Relaxed surfaces of RhNi7As7Se8S (P1)

Miller indices refer to the conventional cell with roughly a = 5.9 Å, b = 8.3 Å, c = 8.3 Å, alpha = 90.1°, beta = 90.0°, gamma = 90.0°. A slab's termination, or an adsorbate's site, needn't be the most stable one. Unless it was free, the lattice is the bulk crystal's, which may come from another functional.

A (100) slab (28 As, 28 Ni, 4 Rh, 4 S and 32 Se atoms), relaxed in r2SCAN with the first 48 atoms held:
96
Lattice="8.3122 0 0 0.042 16.5437 0 0 0 24.553" pbc="T T F"
As 2.105 1.059 10.083
As 7.135 2.069 10.099
As 6.223 5.143 10.077
As 3.151 6.146 10.073
As 2.126 9.331 10.083
As 7.156 10.341 10.099
As 6.244 13.415 10.077
As 3.172 14.418 10.073
Ni 4.145 0.011 10.784
Rh 8.302 0.014 10.775
Ni 4.201 4.062 10.794
Ni 8.282 4.076 10.788
Ni 4.166 8.283 10.784
Rh 8.323 8.286 10.775
Ni 4.222 12.334 10.794
Ni 8.303 12.348 10.788
S 5.261 2.047 11.474
Se 2.096 3.025 11.515
Se 1.145 6.123 11.467
Se 6.189 7.137 11.492
S 5.282 10.319 11.474
Se 2.117 11.297 11.515
Se 1.166 14.395 11.467
Se 6.21 15.409 11.492
Se 8.293 0.986 13.038
Se 7.343 4.086 13.041
Se 4.167 5.066 13.049
Se 3.184 8.257 13.045
Se 8.314 9.258 13.038
Se 7.364 12.358 13.041
Se 4.188 13.338 13.049
Se 3.205 16.529 13.045
Ni 6.171 2.031 13.704
Ni 6.192 10.303 13.704
Ni 2.075 2.05 13.764
Ni 2.088 6.139 13.772
Ni 6.221 6.182 13.77
Ni 2.096 10.322 13.764
Ni 2.109 14.411 13.772
Ni 6.241 14.454 13.77
Se 8.312 7.245 14.418
Se 8.333 15.517 14.418
As 4.146 3.082 14.468
As 1.004 4.069 14.492
As 5.156 8.255 14.467
As 4.167 11.353 14.468
As 1.025 12.341 14.492
As 5.177 16.526 14.467
Se 2.987 0.11 7.141
Se 8.197 1.253 7.119
Se 7.15 4.211 7.136
Se 4.058 5.272 7.144
Se 3.008 8.382 7.141
Se 8.218 9.525 7.119
Se 7.171 12.483 7.136
Se 4.079 13.544 7.144
Ni 1.951 2.099 7.994
Ni 6.175 2.159 7.989
Ni 6.111 6.22 7.997
Ni 2.053 6.27 7.998
Ni 1.972 10.371 7.994
Ni 6.196 10.431 7.989
Ni 2.074 14.542 7.998
Ni 6.132 14.491 7.997
As 4.074 3.192 8.444
Se 8.229 7.34 8.383
As 4.095 11.464 8.444
Se 8.25 15.612 8.383
As 5.038 0.065 8.461
As 0.906 4.158 8.481
As 5.059 8.337 8.461
As 0.927 12.43 8.481
As 2.015 1.119 16.064
As 7.045 2.128 16.068
As 6.129 5.227 16.112
As 3.021 6.194 16.111
As 2.036 9.391 16.064
As 7.066 10.4 16.068
As 6.15 13.499 16.112
As 3.042 14.466 16.111
Rh 8.176 0.014 16.555
Ni 4.106 0.102 16.558
Ni 4.06 4.076 16.577
Ni 8.232 4.18 16.56
Rh 8.197 8.286 16.555
Ni 4.127 8.374 16.558
Ni 4.081 12.348 16.577
Ni 8.253 12.452 16.56
S 5.05 2.125 17.225
S 5.071 10.397 17.225
Se 1.954 3.145 17.393
Se 0.939 6.204 17.413
Se 6.053 7.273 17.439
Se 1.975 11.417 17.393
Se 0.96 14.475 17.413
Se 6.074 15.545 17.439

A (01-1) slab (28 As, 28 Ni, 4 Rh, 4 S and 32 Se atoms), relaxed in r2SCAN with the first 48 atoms held:
96
Lattice="5.8679 0 0 -0.0022 23.4237 0 0 0 24.5923" pbc="T T F"
As 5.181 6.658 10.094
Se 2.277 8.197 10.139
As 5.18 18.369 10.094
Se 2.276 19.909 10.139
As 5.187 0.799 10.166
Se 2.282 2.307 10.154
As 5.186 12.511 10.166
Se 2.281 14.019 10.154
Ni 3 0.079 10.847
Ni 3.006 5.922 10.83
Ni 0.024 8.868 10.794
Ni 2.999 11.791 10.847
Ni 3.005 17.634 10.83
Ni 0.022 20.58 10.794
Ni 0.02 2.983 10.865
Ni 0.019 14.695 10.865
As 3.703 3.705 11.545
Se 0.728 5.225 11.483
As 3.727 9.606 11.521
As 3.702 15.416 11.545
Se 0.727 16.937 11.483
As 3.726 21.318 11.521
Se 0.75 11.117 11.552
Se 0.749 22.828 11.552
As 3.704 0.816 13.041
As 3.703 12.528 13.041
S 0.709 2.336 13.094
Se 3.653 6.652 13.06
Se 0.702 8.255 13.073
S 0.708 14.047 13.094
Se 3.652 18.364 13.06
Se 0.701 19.967 13.073
Ni 2.939 2.991 13.727
Ni 2.938 14.703 13.727
Ni 0.029 0.162 13.773
Rh 0.01 5.924 13.803
Ni 3.007 8.911 13.751
Ni 0.028 11.874 13.773
Rh 0.009 17.636 13.803
Ni 3.006 20.623 13.751
As 5.202 3.646 14.433
As 5.201 15.358 14.433
Se 2.273 5.232 14.485
As 5.175 9.658 14.505
Se 2.283 11.141 14.46
Se 2.271 16.944 14.485
As 5.174 21.37 14.505
Se 2.282 22.853 14.46
Se 3.803 0.907 7.149
Se 0.855 2.389 7.123
Se 3.802 12.619 7.149
Se 0.853 14.1 7.123
As 3.946 6.773 7.195
As 3.945 18.485 7.195
S 0.877 8.14 7.277
S 0.876 19.852 7.277
Rh 0.073 0.131 7.989
Ni 3.046 2.989 7.983
Ni 0.132 6.058 8.004
Ni 3.023 8.782 7.986
Rh 0.072 11.843 7.989
Ni 3.045 14.7 7.983
Ni 0.131 17.77 8.004
Ni 3.022 20.494 7.986
Se 2.39 5.258 8.348
Se 2.388 16.97 8.348
Se 2.363 11.099 8.43
Se 2.361 22.81 8.43
As 5.255 3.758 8.477
As 5.292 9.484 8.462
As 5.254 15.47 8.477
As 5.291 21.195 8.462
As 5.303 0.789 16.128
As 5.302 12.501 16.128
Se 2.388 2.342 16.195
As 5.295 6.624 16.156
Se 2.389 8.187 16.219
Se 2.387 14.054 16.195
As 5.294 18.336 16.156
Se 2.388 19.899 16.219
Ni 3.089 0.037 16.59
Ni 0.138 3.079 16.559
Ni 3.08 5.879 16.606
Ni 0.13 8.935 16.579
Ni 3.087 11.749 16.59
Ni 0.137 14.791 16.559
Ni 3.079 17.591 16.606
Ni 0.129 20.647 16.579
As 3.968 3.844 17.378
As 3.959 9.697 17.385
As 3.966 15.556 17.378
As 3.958 21.409 17.385
Se 0.919 5.196 17.479
Se 0.901 11.072 17.455
Se 0.918 16.908 17.479
Se 0.899 22.784 17.455

A (011) slab (28 As, 28 Ni, 4 Rh, 4 S and 32 Se atoms), relaxed in r2SCAN with the first 48 atoms held:
96
Lattice="5.8679 0 0 0.0076 23.4832 0 0 0 24.5467" pbc="T T F"
Se 0.735 2.377 10.082
Se 2.293 5.271 10.127
Se 0.76 8.18 10.116
Se 2.284 11.117 10.074
Se 0.739 14.119 10.082
Se 2.297 17.013 10.127
Se 0.764 19.921 10.116
Se 2.287 22.858 10.074
Rh 0.017 0.054 10.769
Ni 3.013 3.027 10.781
Ni 3.009 8.881 10.794
Rh 0.021 11.796 10.769
Ni 3.017 14.769 10.781
Ni 3.013 20.622 10.794
Ni 0.038 5.955 10.863
Ni 0.042 17.697 10.863
Se 3.66 0.794 11.501
As 5.188 3.759 11.52
As 3.713 6.684 11.521
As 5.196 9.559 11.518
Se 3.664 12.536 11.501
As 5.192 15.501 11.52
As 3.716 18.425 11.521
As 5.2 21.3 11.518
S 0.718 6.623 13.04
Se 2.29 9.563 13.026
S 0.722 18.364 13.04
Se 2.294 21.305 13.026
Se 0.709 0.773 13.103
Se 2.284 3.707 13.06
Se 0.713 12.514 13.103
Se 2.288 15.449 13.06
Ni 0.031 3.049 13.728
Ni 2.948 5.987 13.693
Ni 0.029 8.849 13.698
Ni 0.035 14.791 13.728
Ni 2.951 17.729 13.693
Ni 0.033 20.591 13.698
Ni 3.014 0.092 13.756
Ni 3.018 11.833 13.756
As 5.21 5.277 14.344
As 5.214 17.019 14.344
As 3.712 8.165 14.416
As 3.716 19.907 14.416
As 3.734 2.318 14.462
As 5.186 11.075 14.5
As 3.738 14.06 14.462
As 5.19 22.817 14.5
Se 2.285 3.875 7.077
Se 0.732 6.812 7.149
Se 2.237 9.75 7.148
Se 2.289 15.617 7.077
Se 0.736 18.554 7.149
Se 2.24 21.491 7.148
S 0.791 0.937 7.23
S 0.795 12.678 7.23
Ni 2.881 0.205 7.937
Ni 0.12 3.037 7.917
Ni 2.885 11.947 7.937
Ni 0.124 14.779 7.917
Ni 2.933 6.043 7.976
Ni 0.085 8.996 7.968
Ni 2.937 17.785 7.976
Ni 0.089 20.738 7.968
As 3.689 2.413 8.394
As 3.704 8.297 8.445
As 5.226 11.263 8.379
As 3.692 14.155 8.394
As 3.708 20.039 8.445
As 5.23 23.005 8.379
As 5.213 5.327 8.472
As 5.216 17.069 8.472
Se 2.268 5.324 16.117
Se 0.725 8.342 16.096
Se 2.272 17.066 16.117
Se 0.729 20.083 16.096
Se 0.722 2.385 16.167
Se 2.296 11.207 16.227
Se 0.726 14.127 16.167
Se 2.299 22.949 16.227
Ni 3.027 3.073 16.548
Ni 3.028 8.985 16.542
Ni 3.031 14.814 16.548
Ni 3.031 20.726 16.542
Ni 5.834 0.151 16.578
Rh 5.814 6.003 16.554
Ni 5.838 11.893 16.578
Rh 5.817 17.745 16.554
As 3.804 1.031 17.372
As 5.084 3.88 17.4
Se 3.662 6.865 17.414
As 5.083 9.822 17.36
As 3.808 12.772 17.372
As 5.087 15.622 17.4
Se 3.666 18.607 17.414
As 5.087 21.564 17.36

A (100) slab (28 As, 28 Ni, 4 Rh, 4 S and 32 Se atoms), relaxed in RPBE with the first 48 atoms held:
96
Lattice="8.3999 0 0 0.0323 16.7979 0 0 0 24.6873" pbc="T T F"
Se 1.934 3.223 5.91
Se 0.912 6.322 5.867
Se 6.088 7.406 5.854
Se 1.95 11.622 5.91
Se 0.928 14.72 5.867
Se 6.104 15.805 5.854
S 5.064 2.172 6.082
S 5.08 10.571 6.082
Ni 4.071 4.153 6.737
Ni 4.087 12.552 6.737
Rh 8.23 0.021 6.754
Ni 4.123 0.125 6.754
Ni 8.291 4.27 6.752
Rh 8.247 8.42 6.754
Ni 4.139 8.524 6.754
Ni 8.308 12.669 6.752
As 6.166 5.33 7.217
As 3.017 6.308 7.21
As 6.182 13.729 7.217
As 3.034 14.707 7.21
As 2.002 1.151 7.254
As 7.098 2.169 7.25
As 2.018 9.55 7.254
As 7.114 10.568 7.25
As 4.184 3.122 8.862
As 1.021 4.147 8.85
Se 8.39 7.335 8.913
As 5.208 8.38 8.866
As 4.2 11.521 8.862
As 1.037 12.546 8.85
Se 8.406 15.734 8.913
As 5.224 16.779 8.866
Ni 2.091 2.08 9.59
Ni 6.231 2.062 9.648
Ni 2.1 6.24 9.572
Ni 6.278 6.279 9.576
Ni 2.107 10.479 9.59
Ni 6.247 10.461 9.648
Ni 2.116 14.639 9.572
Ni 6.295 14.678 9.576
Se 8.372 1.005 10.326
Se 7.397 4.151 10.322
Se 4.2 5.169 10.299
Se 3.196 8.373 10.316
Se 8.388 9.404 10.326
Se 7.413 12.55 10.322
Se 4.216 13.568 10.299
Se 3.213 16.772 10.316
Se 2.101 3.087 11.848
Se 2.117 11.486 11.848
S 5.3 2.089 11.865
Se 1.138 6.234 11.88
Se 6.242 7.254 11.864
S 5.316 10.487 11.865
Se 1.154 14.633 11.88
Se 6.259 15.653 11.864
Ni 4.193 0.022 12.579
Rh 8.382 0.012 12.616
Ni 4.241 4.142 12.575
Ni 8.369 4.154 12.586
Ni 4.209 8.421 12.579
Rh 8.398 8.41 12.616
Ni 4.257 12.541 12.575
Ni 8.385 12.553 12.586
As 7.221 2.114 13.237
As 7.237 10.513 13.237
As 2.116 1.07 13.272
As 6.29 5.221 13.294
As 3.188 6.284 13.284
As 2.132 9.469 13.272
As 6.306 13.62 13.294
As 3.204 14.683 13.284
As 5.08 0.102 14.92
As 4.096 3.277 14.93
As 0.894 4.268 14.91
As 5.096 8.501 14.92
As 4.112 11.676 14.93
As 0.911 12.667 14.91
Se 8.295 7.478 15.02
Se 8.311 15.877 15.02
Ni 1.955 2.166 15.394
Ni 6.223 2.238 15.39
Ni 6.15 6.343 15.398
Ni 2.046 6.404 15.391
Ni 1.971 10.565 15.394
Ni 6.239 10.637 15.39
Ni 6.166 14.742 15.398
Ni 2.062 14.803 15.391
Se 2.988 0.143 16.257
Se 8.263 1.371 16.295
Se 7.19 4.3 16.283
Se 4.063 5.4 16.255
Se 3.004 8.542 16.257
Se 8.279 9.77 16.295
Se 7.206 12.699 16.283
Se 4.079 13.799 16.255

A (100) slab with H added as an adsorbate (28 As, 1 H, 28 Ni, 4 Rh, 4 S and 32 Se atoms), relaxed in RPBE with the first 48 atoms held:
97
Lattice="8.3999 0 0 0.0323 16.7979 0 0 0 24.6873" pbc="T T F"
Se 2.985 0.127 5.897
Se 8.261 1.342 5.859
Se 7.188 4.293 5.87
Se 4.059 5.386 5.901
Se 3.001 8.526 5.897
Se 8.277 9.741 5.859
Se 7.204 12.692 5.87
Se 4.075 13.785 5.901
Ni 1.95 2.155 6.759
Ni 6.216 2.223 6.751
Ni 6.146 6.333 6.761
Ni 2.039 6.39 6.767
Ni 1.966 10.553 6.759
Ni 6.232 10.622 6.751
Ni 6.162 14.732 6.761
Ni 2.055 14.789 6.767
As 5.073 0.087 7.241
As 4.093 3.263 7.227
Se 8.295 7.469 7.159
As 5.089 8.486 7.241
As 4.109 11.662 7.227
Se 8.311 15.868 7.159
As 0.888 4.253 7.253
As 0.904 12.652 7.253
As 2.129 1.071 8.874
As 7.21 2.101 8.888
As 6.286 5.214 8.857
As 3.19 6.247 8.859
As 2.145 9.47 8.874
As 7.226 10.5 8.888
As 6.302 13.613 8.857
As 3.206 14.646 8.859
Ni 4.192 0.014 9.594
Rh 8.387 0.01 9.574
Ni 4.241 4.121 9.603
Ni 8.368 4.145 9.579
Ni 4.209 8.413 9.594
Rh 8.403 8.409 9.574
Ni 4.257 12.52 9.603
Ni 8.384 12.543 9.579
S 5.307 2.074 10.292
Se 2.113 3.079 10.326
Se 1.141 6.219 10.288
Se 6.249 7.246 10.306
S 5.323 10.473 10.292
Se 2.129 11.478 10.326
Se 1.157 14.618 10.288
Se 6.265 15.645 10.306
Se 8.392 9.372 11.847
Se 7.415 12.543 11.847
Se 8.375 0.962 11.857
Se 7.408 4.156 11.855
Se 4.202 5.171 11.868
Se 3.205 8.371 11.854
Se 4.208 13.588 11.869
Se 3.225 16.78 11.869
Ni 6.245 2.056 12.496
Ni 6.259 10.45 12.485
Ni 2.1 2.065 12.596
Ni 2.101 6.238 12.613
Ni 6.297 6.267 12.601
Ni 2.115 10.469 12.577
Ni 2.108 14.652 12.633
Ni 6.291 14.665 12.608
Se 8.367 15.724 13.245
As 4.188 3.101 13.258
As 1.049 4.147 13.301
Se 8.375 7.321 13.296
As 5.238 8.382 13.26
As 4.2 11.506 13.25
As 1.057 12.548 13.292
As 5.256 16.782 13.282
As 7.121 2.178 14.912
As 2.032 9.556 14.909
As 7.13 10.576 14.897
As 6.193 13.736 14.948
As 2.013 1.162 14.966
As 6.186 5.332 14.954
As 3.037 6.326 14.951
As 3.037 14.728 14.974
Ni 4.153 0.139 15.412
Ni 4.092 4.167 15.396
Ni 8.321 4.286 15.408
Rh 8.26 8.437 15.429
Ni 4.162 8.536 15.386
Ni 4.097 12.555 15.395
Ni 8.332 12.683 15.401
Rh 8.251 0.066 15.515
S 5.088 10.58 16.049
S 5.081 2.196 16.067
Se 1.981 3.274 16.239
Se 1.968 11.646 16.23
Se 0.942 6.342 16.31
Se 6.098 7.416 16.306
Se 6.113 15.8 16.316
Se 0.972 14.72 16.358
H 8.341 0.701 16.957

A (100) slab with H added as an adsorbate (28 As, 1 H, 28 Ni, 4 Rh, 4 S and 32 Se atoms), relaxed in RPBE with the first 48 atoms held:
97
Lattice="8.3999 0 0 0.0323 16.7979 0 0 0 24.6873" pbc="T T F"
Se 2.985 0.127 5.897
Se 8.261 1.342 5.859
Se 7.188 4.293 5.87
Se 4.059 5.386 5.901
Se 3.001 8.526 5.897
Se 8.277 9.741 5.859
Se 7.204 12.692 5.87
Se 4.075 13.785 5.901
Ni 1.95 2.155 6.759
Ni 6.216 2.223 6.751
Ni 6.146 6.333 6.761
Ni 2.039 6.39 6.767
Ni 1.966 10.553 6.759
Ni 6.232 10.622 6.751
Ni 6.162 14.732 6.761
Ni 2.055 14.789 6.767
As 5.073 0.087 7.241
As 4.093 3.263 7.227
Se 8.295 7.469 7.159
As 5.089 8.486 7.241
As 4.109 11.662 7.227
Se 8.311 15.868 7.159
As 0.888 4.253 7.253
As 0.904 12.652 7.253
As 2.129 1.071 8.874
As 7.21 2.101 8.888
As 6.286 5.214 8.857
As 3.19 6.247 8.859
As 2.145 9.47 8.874
As 7.226 10.5 8.888
As 6.302 13.613 8.857
As 3.206 14.646 8.859
Ni 4.192 0.014 9.594
Rh 8.387 0.01 9.574
Ni 4.241 4.121 9.603
Ni 8.368 4.145 9.579
Ni 4.209 8.413 9.594
Rh 8.403 8.409 9.574
Ni 4.257 12.52 9.603
Ni 8.384 12.543 9.579
S 5.307 2.074 10.292
Se 2.113 3.079 10.326
Se 1.141 6.219 10.288
Se 6.249 7.246 10.306
S 5.323 10.473 10.292
Se 2.129 11.478 10.326
Se 1.157 14.618 10.288
Se 6.265 15.645 10.306
Se 8.375 0.969 11.859
Se 7.412 4.149 11.877
Se 4.205 5.157 11.891
Se 3.22 8.346 11.862
Se 8.406 9.351 11.856
Se 7.421 12.534 11.852
Se 4.217 13.56 11.867
Se 3.215 16.766 11.859
Ni 6.233 2.047 12.512
Ni 6.311 6.297 12.484
Ni 6.268 10.424 12.491
Ni 2.098 2.064 12.603
Ni 2.103 6.211 12.637
Ni 2.123 10.438 12.573
Ni 2.113 14.615 12.612
Ni 6.312 14.645 12.596
As 4.204 11.471 13.237
As 4.186 3.104 13.313
Se 8.384 7.281 13.291
As 5.262 8.349 13.26
As 1.065 12.518 13.294
Se 8.389 15.698 13.29
As 5.247 16.76 13.267
As 1.021 4.128 13.363
H 6.162 5.704 14.059
As 2.016 1.086 14.932
As 7.115 2.104 14.943
As 2.045 9.474 14.909
As 7.145 10.507 14.907
As 6.202 13.666 14.939
As 3.049 14.649 14.949
As 3.061 6.223 14.98
Ni 4.141 0.041 15.399
Rh 8.269 8.35 15.445
Ni 4.179 8.448 15.399
Ni 4.105 12.488 15.388
Ni 8.334 12.603 15.4
Rh 8.274 16.754 15.445
Ni 4.052 4.034 15.536
Ni 8.35 4.176 15.543
As 6.171 5.125 15.616
S 5.098 10.524 16.045
S 5.063 2.051 16.106
Se 1.977 11.558 16.235
Se 1.951 3.094 16.341
Se 0.982 6.268 16.334
Se 0.951 14.65 16.304
Se 6.11 15.721 16.319
Se 6.113 7.448 16.456

A (100) slab with S added as an adsorbate (28 As, 28 Ni, 4 Rh, 5 S and 32 Se atoms), relaxed in RPBE with the first 48 atoms held:
97
Lattice="8.3999 0 0 0.0323 16.7979 0 0 0 24.6873" pbc="T T F"
Se 2.985 0.127 5.897
Se 8.261 1.342 5.859
Se 7.188 4.293 5.87
Se 4.059 5.386 5.901
Se 3.001 8.526 5.897
Se 8.277 9.741 5.859
Se 7.204 12.692 5.87
Se 4.075 13.785 5.901
Ni 1.95 2.155 6.759
Ni 6.216 2.223 6.751
Ni 6.146 6.333 6.761
Ni 2.039 6.39 6.767
Ni 1.966 10.553 6.759
Ni 6.232 10.622 6.751
Ni 6.162 14.732 6.761
Ni 2.055 14.789 6.767
As 5.073 0.087 7.241
As 4.093 3.263 7.227
Se 8.295 7.469 7.159
As 5.089 8.486 7.241
As 4.109 11.662 7.227
Se 8.311 15.868 7.159
As 0.888 4.253 7.253
As 0.904 12.652 7.253
As 2.129 1.071 8.874
As 7.21 2.101 8.888
As 6.286 5.214 8.857
As 3.19 6.247 8.859
As 2.145 9.47 8.874
As 7.226 10.5 8.888
As 6.302 13.613 8.857
As 3.206 14.646 8.859
Ni 4.192 0.014 9.594
Rh 8.387 0.01 9.574
Ni 4.241 4.121 9.603
Ni 8.368 4.145 9.579
Ni 4.209 8.413 9.594
Rh 8.403 8.409 9.574
Ni 4.257 12.52 9.603
Ni 8.384 12.543 9.579
S 5.307 2.074 10.292
Se 2.113 3.079 10.326
Se 1.141 6.219 10.288
Se 6.249 7.246 10.306
S 5.323 10.473 10.292
Se 2.129 11.478 10.326
Se 1.157 14.618 10.288
Se 6.265 15.645 10.306
Se 8.41 9.366 11.846
Se 8.371 0.976 11.891
Se 7.419 4.135 11.899
Se 4.219 5.155 11.884
Se 3.221 8.358 11.853
Se 7.433 12.555 11.851
Se 4.226 13.586 11.863
Se 3.247 16.77 11.898
Ni 6.206 2.023 12.331
Ni 6.281 10.45 12.478
Ni 2.122 2.07 12.614
Ni 2.116 6.218 12.623
Ni 6.319 6.259 12.598
Ni 2.139 10.46 12.568
Ni 2.132 14.648 12.647
Ni 6.323 14.666 12.621
As 4.25 3.064 13.247
As 5.267 8.372 13.249
As 4.223 11.498 13.237
As 5.286 0.021 13.267
Se 8.4 7.312 13.3
As 1.086 12.543 13.289
Se 8.4 15.747 13.336
As 1.051 4.134 13.357
As 3.099 6.308 14.947
As 2.087 9.537 14.894
As 7.17 10.551 14.884
As 6.233 13.683 14.918
As 2.084 1.157 14.958
As 6.272 5.317 14.963
As 3.092 14.696 14.969
Ni 4.225 0.125 15.417
Ni 4.183 4.142 15.4
Rh 8.319 8.431 15.43
Ni 4.219 8.516 15.382
Ni 4.143 12.521 15.386
Ni 8.375 12.641 15.398
Ni 0.029 4.354 15.537
Rh 8.367 16.773 15.575
As 7.357 2.24 15.87
S 5.138 10.554 16.049
S 5.007 2.167 16.22
Se 2.015 11.608 16.228
Se 2.083 3.291 16.286
Se 6.152 7.4 16.301
Se 6.146 15.702 16.31
Se 1.049 6.392 16.354
Se 1.042 14.643 16.376
S 8.18 1.212 17.643

A (100) slab with S added as an adsorbate (28 As, 28 Ni, 4 Rh, 5 S and 32 Se atoms), relaxed in RPBE with the first 48 atoms held:
97
Lattice="8.3999 0 0 0.0323 16.7979 0 0 0 24.6873" pbc="T T F"
Se 1.934 3.223 5.91
Se 0.912 6.322 5.867
Se 6.088 7.406 5.854
Se 1.95 11.622 5.91
Se 0.928 14.72 5.867
Se 6.104 15.805 5.854
S 5.064 2.172 6.082
S 5.08 10.571 6.082
Ni 4.071 4.153 6.737
Ni 4.087 12.552 6.737
Rh 8.23 0.021 6.754
Ni 4.123 0.125 6.754
Ni 8.291 4.27 6.752
Rh 8.247 8.42 6.754
Ni 4.139 8.524 6.754
Ni 8.308 12.669 6.752
As 6.166 5.33 7.217
As 3.017 6.308 7.21
As 6.182 13.729 7.217
As 3.034 14.707 7.21
As 2.002 1.151 7.254
As 7.098 2.169 7.25
As 2.018 9.55 7.254
As 7.114 10.568 7.25
As 4.184 3.122 8.862
As 1.021 4.147 8.85
Se 8.39 7.335 8.913
As 5.208 8.38 8.866
As 4.2 11.521 8.862
As 1.037 12.546 8.85
Se 8.406 15.734 8.913
As 5.224 16.779 8.866
Ni 2.091 2.08 9.59
Ni 6.231 2.062 9.648
Ni 2.1 6.24 9.572
Ni 6.278 6.279 9.576
Ni 2.107 10.479 9.59
Ni 6.247 10.461 9.648
Ni 2.116 14.639 9.572
Ni 6.295 14.678 9.576
Se 8.372 1.005 10.326
Se 7.397 4.151 10.322
Se 4.2 5.169 10.299
Se 3.196 8.373 10.316
Se 8.388 9.404 10.326
Se 7.413 12.55 10.322
Se 4.216 13.568 10.299
Se 3.213 16.772 10.316
Se 2.12 11.472 11.845
S 5.297 2.098 11.945
Se 2.12 3.068 11.885
Se 1.152 6.198 11.892
Se 6.264 7.21 11.883
S 5.321 10.461 11.863
Se 1.143 14.637 11.88
Se 6.26 15.647 11.875
Ni 4.272 4.148 12.444
Ni 4.183 0.003 12.586
Ni 8.374 4.123 12.616
Ni 4.226 8.378 12.577
Rh 8.413 8.383 12.61
Ni 4.261 12.515 12.561
Ni 8.383 12.542 12.58
Rh 8.381 0.019 12.651
As 7.25 10.489 13.23
As 2.126 1.065 13.322
As 7.195 2.1 13.346
As 6.268 5.151 13.295
As 3.241 6.21 13.268
As 2.146 9.441 13.254
As 6.299 13.602 13.282
As 3.202 14.657 13.272
As 5.066 0.001 14.901
As 0.967 4.205 14.904
As 5.126 8.461 14.911
As 4.124 11.628 14.917
As 0.913 12.618 14.896
Se 8.336 7.434 14.999
Se 8.319 15.829 15.029
Ni 6.202 6.304 15.403
Ni 2.107 6.352 15.385
Ni 1.984 10.527 15.375
Ni 6.257 10.587 15.384
Ni 2.059 14.734 15.378
Ni 6.158 14.675 15.404
Ni 1.916 2.049 15.509
Ni 6.283 2.124 15.585
As 4.057 3.092 15.82
Se 3.024 8.521 16.239
Se 2.971 0.001 16.283
Se 7.346 4.343 16.279
Se 8.298 9.703 16.283
Se 7.22 12.647 16.277
Se 4.074 13.721 16.261
Se 8.304 1.165 16.433
Se 4.121 5.551 16.422
S 5.113 2.223 17.553

A (100) slab (28 As, 28 Ni, 4 Rh, 4 S and 32 Se atoms), relaxed in RPBE with the first 48 atoms held:
96
Lattice="8.3999 0 0 0.0323 16.7979 0 0 0 24.6873" pbc="T T F"
Se 2.985 0.127 5.897
Se 8.261 1.342 5.859
Se 7.188 4.293 5.87
Se 4.059 5.386 5.901
Se 3.001 8.526 5.897
Se 8.277 9.741 5.859
Se 7.204 12.692 5.87
Se 4.075 13.785 5.901
Ni 1.95 2.155 6.759
Ni 6.216 2.223 6.751
Ni 6.146 6.333 6.761
Ni 2.039 6.39 6.767
Ni 1.966 10.553 6.759
Ni 6.232 10.622 6.751
Ni 6.162 14.732 6.761
Ni 2.055 14.789 6.767
As 5.073 0.087 7.241
As 4.093 3.263 7.227
Se 8.295 7.469 7.159
As 5.089 8.486 7.241
As 4.109 11.662 7.227
Se 8.311 15.868 7.159
As 0.888 4.253 7.253
As 0.904 12.652 7.253
As 2.129 1.071 8.874
As 7.21 2.101 8.888
As 6.286 5.214 8.857
As 3.19 6.247 8.859
As 2.145 9.47 8.874
As 7.226 10.5 8.888
As 6.302 13.613 8.857
As 3.206 14.646 8.859
Ni 4.192 0.014 9.594
Rh 8.387 0.01 9.574
Ni 4.241 4.121 9.603
Ni 8.368 4.145 9.579
Ni 4.209 8.413 9.594
Rh 8.403 8.409 9.574
Ni 4.257 12.52 9.603
Ni 8.384 12.543 9.579
S 5.307 2.074 10.292
Se 2.113 3.079 10.326
Se 1.141 6.219 10.288
Se 6.249 7.246 10.306
S 5.323 10.473 10.292
Se 2.129 11.478 10.326
Se 1.157 14.618 10.288
Se 6.265 15.645 10.306
Se 8.375 0.972 11.847
Se 7.405 4.155 11.849
Se 8.391 9.372 11.847
Se 7.421 12.554 11.849
Se 4.201 5.172 11.866
Se 3.205 8.37 11.854
Se 4.218 13.571 11.866
Se 3.221 16.768 11.854
Ni 6.242 2.052 12.486
Ni 6.258 10.451 12.487
Ni 2.099 2.065 12.577
Ni 2.097 6.236 12.614
Ni 6.296 6.264 12.6
Ni 2.116 10.464 12.578
Ni 2.114 14.634 12.613
Ni 6.312 14.663 12.601
As 4.184 3.099 13.248
As 4.201 11.498 13.249
As 1.043 4.146 13.295
Se 8.373 7.32 13.296
As 5.236 8.378 13.263
As 1.059 12.545 13.295
Se 8.389 15.719 13.297
As 5.252 16.777 13.263
As 2.016 1.142 14.911
As 7.112 2.163 14.901
As 6.177 5.317 14.95
As 2.032 9.541 14.911
As 7.129 10.562 14.901
As 6.193 13.716 14.95
As 3.031 6.305 14.954
As 3.047 14.704 14.954
Rh 8.241 0.021 15.433
Ni 4.143 0.118 15.39
Ni 4.082 4.14 15.397
Ni 8.31 4.265 15.402
Rh 8.257 8.42 15.433
Ni 4.159 8.517 15.39
Ni 4.098 12.539 15.397
Ni 8.326 12.664 15.402
S 5.073 2.166 16.055
S 5.089 10.565 16.055
Se 1.954 3.224 16.235
Se 1.97 11.623 16.236
Se 0.933 6.317 16.308
Se 6.093 7.398 16.307
Se 0.949 14.715 16.308
Se 6.109 15.797 16.307
